Relaxed surfaces of PbCu5Pt2O12 (Pn-3)

Miller indices refer to the conventional cell with roughly a = 7.4 Å. A slab's termination, or an adsorbate's site, needn't be the most stable one. Unless it was free, the lattice is the bulk crystal's, which may come from another functional.

A (110) slab (20 Cu, 48 O, 4 Pb and 8 Pt atoms, net moment 11 μB), relaxed in r2SCAN with the first 40 atoms held:
80
Lattice="7.4307 0 0 0 10.5086 0 0 0 24.1657" pbc="T T F"
O 6.925 1.123 6.028
O 4.264 1.18 6
O 0.505 6.377 6.028
O 3.166 6.434 6
O 1.864 2.539 6.182
O 5.566 7.793 6.182
Pb 2.173 0.285 6.425
Pb 5.257 5.539 6.425
Cu 5.555 0.194 6.863
Cu 1.875 5.448 6.863
Pt 0.041 2.692 6.967
Cu 3.746 2.73 6.952
Pt 7.39 7.947 6.967
Cu 3.685 7.984 6.952
O 5.593 2.814 7.653
O 0.527 4.453 7.72
O 3.268 4.47 7.679
O 1.837 8.069 7.653
O 4.162 9.724 7.679
O 6.903 9.707 7.72
O 3.056 1.59 8.529
O 4.375 6.844 8.529
O 0.528 1.705 8.605
O 6.903 6.959 8.605
O 5.572 4.49 9.447
O 1.859 9.744 9.447
Cu 0 0 9.495
Pt 3.715 0 9.495
O 5.572 0.765 9.543
Cu 1.858 2.627 9.495
Cu 5.573 2.627 9.495
Cu 0 5.254 9.495
Pt 3.715 5.254 9.495
O 1.859 6.019 9.543
Cu 1.858 7.881 9.495
Cu 5.573 7.881 9.495
O 3.141 3.583 10.45
O 4.29 8.838 10.45
O 0.575 3.581 10.451
O 6.856 8.836 10.451
O 3.262 0.845 11.236
O 0.544 0.912 11.151
O 4.169 6.1 11.236
O 6.887 6.167 11.151
O 5.56 2.547 11.37
O 1.871 7.801 11.37
Pt 0.007 2.606 12.078
Cu 3.71 2.63 12.135
Cu 5.578 5.217 12.055
Cu 3.721 7.885 12.135
Pt 7.424 7.861 12.078
Cu 1.853 10.471 12.055
Pb 1.899 5.241 12.219
Pb 5.531 10.495 12.219
O 1.854 2.768 12.848
O 5.577 8.022 12.848
O 6.977 4.35 12.908
O 0.453 9.605 12.908
O 4.271 4.359 13.076
O 3.16 9.613 13.076
O 6.828 1.606 13.738
O 0.602 6.861 13.738
O 4.216 1.737 13.943
O 3.215 6.991 13.943
Cu 5.67 2.682 14.708
Cu 7.387 5.251 14.73
Cu 1.76 7.936 14.708
Cu 0.044 10.505 14.73
Pt 3.482 0.07 14.815
Cu 1.668 2.802 14.761
O 2.019 4.644 14.809
Pt 3.949 5.324 14.815
Cu 5.763 8.056 14.761
O 5.412 9.898 14.809
O 1.731 0.957 15.119
O 5.699 6.211 15.119
O 7.119 3.543 15.443
O 0.312 8.798 15.443
O 4.558 3.75 15.701
O 2.873 9.004 15.701

A (110) slab (20 Cu, 48 O, 4 Pb and 8 Pt atoms, net moment 11.3 μB), relaxed in r2SCAN with the first 40 atoms held:
80
Lattice="7.4307 0 0 0 10.5086 0 0 0 24.1657" pbc="T T F"
O 4.519 3.737 5.964
O 2.912 8.992 5.964
O 7.097 3.546 6.184
O 0.334 8.8 6.184
O 1.757 0.936 6.54
O 5.673 6.191 6.54
O 2.001 4.619 6.812
O 5.43 9.873 6.812
Pt 3.517 0.057 6.855
Cu 5.66 2.681 6.934
Cu 1.694 2.778 6.885
Cu 7.389 5.238 6.919
Pt 3.914 5.311 6.855
Cu 1.771 7.936 6.934
Cu 5.737 8.032 6.885
Cu 0.042 10.492 6.919
O 4.226 1.734 7.714
O 3.205 6.988 7.714
O 6.825 1.617 7.893
O 0.605 6.871 7.893
O 4.245 4.367 8.599
O 3.185 9.621 8.599
O 6.96 4.364 8.7
O 0.471 9.618 8.7
O 1.856 2.675 8.778
O 5.574 7.929 8.778
Cu 1.858 0 9.543
Pb 5.573 0 9.543
Pt 0 2.627 9.543
Cu 3.715 2.627 9.543
Pb 1.858 5.254 9.543
Cu 5.573 5.254 9.543
Pt 0 7.881 9.543
Cu 3.715 7.881 9.543
O 5.574 2.579 10.308
O 1.856 7.834 10.308
O 0.507 0.908 10.45
O 6.924 6.162 10.45
O 3.208 0.906 10.451
O 4.222 6.161 10.451
O 0.651 3.652 11.128
O 6.78 8.906 11.128
O 3.211 3.555 11.261
O 4.22 8.809 11.261
O 5.62 4.527 12.038
O 1.811 9.782 12.038
Cu 1.842 2.631 12.1
Cu 5.589 7.886 12.1
Pt 3.65 0.025 12.189
Cu 7.416 0.036 12.213
O 5.502 0.822 12.203
Cu 5.555 2.695 12.157
Cu 0.014 5.291 12.213
Pt 3.781 5.279 12.189
O 1.928 6.077 12.203
Cu 1.875 7.949 12.157
O 0.443 1.813 12.98
O 6.988 7.067 12.98
O 2.961 1.588 13.153
O 4.469 6.843 13.153
O 0.545 4.505 13.936
O 6.885 9.76 13.936
O 5.588 2.97 13.994
O 3.321 4.524 14.013
O 1.842 8.224 13.994
O 4.11 9.778 14.013
Pt 0.039 2.743 14.667
Cu 3.744 2.774 14.687
Cu 3.687 8.028 14.687
Pt 7.392 7.997 14.667
Cu 5.536 0.247 14.786
Cu 1.895 5.501 14.786
Pb 2.191 0.331 15.356
Pb 5.24 5.585 15.356
O 1.855 2.583 15.468
O 5.575 7.837 15.468
O 6.911 1.179 15.601
O 0.52 6.433 15.601
O 4.269 1.247 15.66
O 3.161 6.501 15.66

A (110) slab with H2O added as an adsorbate (20 Cu, 2 H, 49 O, 4 Pb and 8 Pt atoms, net moment 11.1 μB), relaxed in r2SCAN with the first 40 atoms held:
83
Lattice="7.4307 0 0 0 10.5086 0 0 0 24.1657" pbc="T T F"
O 6.925 1.123 6.028
O 4.264 1.18 6
O 0.505 6.377 6.028
O 3.166 6.434 6
O 1.864 2.539 6.182
O 5.566 7.793 6.182
Pb 2.173 0.285 6.425
Pb 5.257 5.539 6.425
Cu 5.555 0.194 6.863
Cu 1.875 5.448 6.863
Pt 0.041 2.692 6.967
Cu 3.746 2.73 6.952
Pt 7.39 7.947 6.967
Cu 3.685 7.984 6.952
O 5.593 2.814 7.653
O 0.527 4.453 7.72
O 3.268 4.47 7.679
O 1.837 8.069 7.653
O 4.162 9.724 7.679
O 6.903 9.707 7.72
O 3.056 1.59 8.529
O 4.375 6.844 8.529
O 0.528 1.705 8.605
O 6.903 6.959 8.605
O 5.572 4.49 9.447
O 1.859 9.744 9.447
Cu 0 0 9.495
Pt 3.715 0 9.495
O 5.572 0.765 9.543
Cu 1.858 2.627 9.495
Cu 5.573 2.627 9.495
Cu 0 5.254 9.495
Pt 3.715 5.254 9.495
O 1.859 6.019 9.543
Cu 1.858 7.881 9.495
Cu 5.573 7.881 9.495
O 3.141 3.583 10.45
O 4.29 8.838 10.45
O 0.575 3.581 10.451
O 6.856 8.836 10.451
O 0.602 0.924 11.115
O 3.276 0.845 11.245
O 4.177 6.09 11.239
O 6.92 6.157 11.187
O 5.555 2.546 11.359
O 1.875 7.823 11.378
Pt 0.006 2.603 12.05
Cu 5.582 5.212 12.079
Cu 3.725 7.853 12.136
Pt 7.423 7.877 12.099
Cu 1.869 10.499 12.087
Cu 3.723 2.642 12.161
Pb 1.861 5.274 12.189
Pb 5.498 10.473 12.19
O 5.566 8.006 12.845
O 1.864 2.743 12.867
O 6.945 4.312 12.94
O 0.436 9.643 12.91
O 4.269 4.347 13.092
O 3.164 9.661 13.139
O 0.585 6.911 13.792
O 4.372 1.686 13.86
O 7.064 1.757 13.931
O 3.214 6.954 13.938
Cu 1.069 2.98 14.567
Cu 1.839 7.937 14.733
Cu 0.107 10.424 14.733
Pt 3.55 0.08 14.826
Cu 5.669 2.717 14.757
Pt 3.828 5.228 14.831
Cu 7.32 5.399 14.824
Cu 5.523 8.004 14.754
O 5.473 9.864 14.81
O 1.896 4.623 14.88
O 1.776 0.844 15.032
O 5.561 6.174 15.139
O 0.472 8.813 15.53
O 7.07 3.642 15.588
O 3.024 8.947 15.716
O 4.439 3.611 15.75
H 3.921 2.128 16.364
O 3.916 1.151 16.62
H 3.111 1.009 17.139

A (110) slab (20 Cu, 48 O, 4 Pb and 8 Pt atoms, net moment 11.3 μB), relaxed in r2SCAN with the first 40 atoms held:
80
Lattice="7.4307 0 0 0 10.5086 0 0 0 24.1657" pbc="T T F"
O 6.925 1.123 6.028
O 4.264 1.18 6
O 0.505 6.377 6.028
O 3.166 6.434 6
O 1.864 2.539 6.182
O 5.566 7.793 6.182
Pb 2.173 0.285 6.425
Pb 5.257 5.539 6.425
Cu 5.555 0.194 6.863
Cu 1.875 5.448 6.863
Pt 0.041 2.692 6.967
Cu 3.746 2.73 6.952
Pt 7.39 7.947 6.967
Cu 3.685 7.984 6.952
O 5.593 2.814 7.653
O 0.527 4.453 7.72
O 3.268 4.47 7.679
O 1.837 8.069 7.653
O 4.162 9.724 7.679
O 6.903 9.707 7.72
O 3.056 1.59 8.529
O 4.375 6.844 8.529
O 0.528 1.705 8.605
O 6.903 6.959 8.605
O 5.572 4.49 9.447
O 1.859 9.744 9.447
Cu 0 0 9.495
Pt 3.715 0 9.495
O 5.572 0.765 9.543
Cu 1.858 2.627 9.495
Cu 5.573 2.627 9.495
Cu 0 5.254 9.495
Pt 3.715 5.254 9.495
O 1.859 6.019 9.543
Cu 1.858 7.881 9.495
Cu 5.573 7.881 9.495
O 3.141 3.583 10.45
O 4.29 8.838 10.45
O 0.575 3.581 10.451
O 6.856 8.836 10.451
O 0.587 0.916 11.124
O 3.27 0.85 11.243
O 4.184 6.099 11.235
O 6.915 6.158 11.188
O 5.558 2.551 11.361
O 1.868 7.813 11.375
Pt 0.01 2.602 12.06
Cu 5.58 5.204 12.07
Cu 3.722 7.875 12.123
Pt 7.416 7.876 12.101
Cu 1.871 10.475 12.06
Cu 3.722 2.632 12.169
Pb 1.864 5.266 12.188
Pb 5.539 10.502 12.161
O 1.865 2.711 12.884
O 6.941 4.312 12.942
O 5.564 8.016 12.862
O 0.454 9.635 12.92
O 4.264 4.333 13.07
O 3.18 9.594 13.069
O 0.578 6.905 13.781
O 4.369 1.675 13.906
O 3.182 6.915 13.895
O 7.083 1.749 13.97
Cu 1.074 2.989 14.576
Cu 1.838 7.911 14.722
Cu 0.155 10.425 14.743
Pt 3.572 0.027 14.809
Cu 5.665 2.717 14.797
O 1.91 4.642 14.831
Pt 3.854 5.255 14.822
Cu 7.332 5.4 14.82
Cu 5.585 8.024 14.775
O 5.478 9.871 14.855
O 1.856 0.811 15.09
O 5.584 6.2 15.13
O 0.475 8.798 15.519
O 7.071 3.66 15.599
O 4.468 3.711 15.733
O 3.061 8.892 15.673

A (110) slab with NH3 added as an adsorbate (20 Cu, 3 H, 1 N, 48 O, 4 Pb and 8 Pt atoms, net moment 10.9 μB), relaxed in r2SCAN with the first 40 atoms held:
84
Lattice="7.4307 0 0 0 10.5086 0 0 0 24.1657" pbc="T T F"
O 6.925 1.123 6.028
O 4.264 1.18 6
O 0.505 6.377 6.028
O 3.166 6.434 6
O 1.864 2.539 6.182
O 5.566 7.793 6.182
Pb 2.173 0.285 6.425
Pb 5.257 5.539 6.425
Cu 5.555 0.194 6.863
Cu 1.875 5.448 6.863
Pt 0.041 2.692 6.967
Cu 3.746 2.73 6.952
Pt 7.39 7.947 6.967
Cu 3.685 7.984 6.952
O 5.593 2.814 7.653
O 0.527 4.453 7.72
O 3.268 4.47 7.679
O 1.837 8.069 7.653
O 4.162 9.724 7.679
O 6.903 9.707 7.72
O 3.056 1.59 8.529
O 4.375 6.844 8.529
O 0.528 1.705 8.605
O 6.903 6.959 8.605
O 5.572 4.49 9.447
O 1.859 9.744 9.447
Cu 0 0 9.495
Pt 3.715 0 9.495
O 5.572 0.765 9.543
Cu 1.858 2.627 9.495
Cu 5.573 2.627 9.495
Cu 0 5.254 9.495
Pt 3.715 5.254 9.495
O 1.859 6.019 9.543
Cu 1.858 7.881 9.495
Cu 5.573 7.881 9.495
O 3.141 3.583 10.45
O 4.29 8.838 10.45
O 0.575 3.581 10.451
O 6.856 8.836 10.451
O 0.582 0.925 11.124
O 3.277 0.839 11.243
O 4.171 6.099 11.239
O 6.905 6.157 11.166
O 5.563 2.533 11.367
O 1.872 7.803 11.372
Pt 0.012 2.599 12.066
Cu 3.711 2.639 12.129
Cu 5.58 5.214 12.062
Pt 7.425 7.866 12.078
Cu 1.857 10.489 12.073
Pb 1.892 5.252 12.222
Cu 3.727 7.873 12.153
Pb 5.474 10.493 12.253
O 1.86 2.772 12.833
O 5.575 8.023 12.849
O 6.965 4.329 12.918
O 0.432 9.619 12.889
O 4.263 4.356 13.077
O 3.134 9.665 13.128
O 6.839 1.592 13.718
O 0.597 6.869 13.748
O 4.257 1.714 13.901
O 3.209 6.961 13.943
Cu 5.69 2.677 14.681
Cu 1.611 2.792 14.734
Cu 7.397 5.244 14.749
Cu 1.774 7.933 14.717
Cu 0.039 10.477 14.714
O 2.004 4.627 14.83
Pt 3.934 5.292 14.826
Cu 5.747 8.017 14.764
O 5.435 9.869 14.834
Pt 3.504 0.073 14.864
O 1.694 0.938 15.08
O 5.692 6.17 15.124
O 7.143 3.511 15.452
O 0.331 8.79 15.46
O 4.541 3.679 15.712
O 2.888 8.969 15.744
H 4.008 1.971 16.573
N 3.903 0.953 16.69
H 4.756 0.56 17.077
H 3.12 0.752 17.305
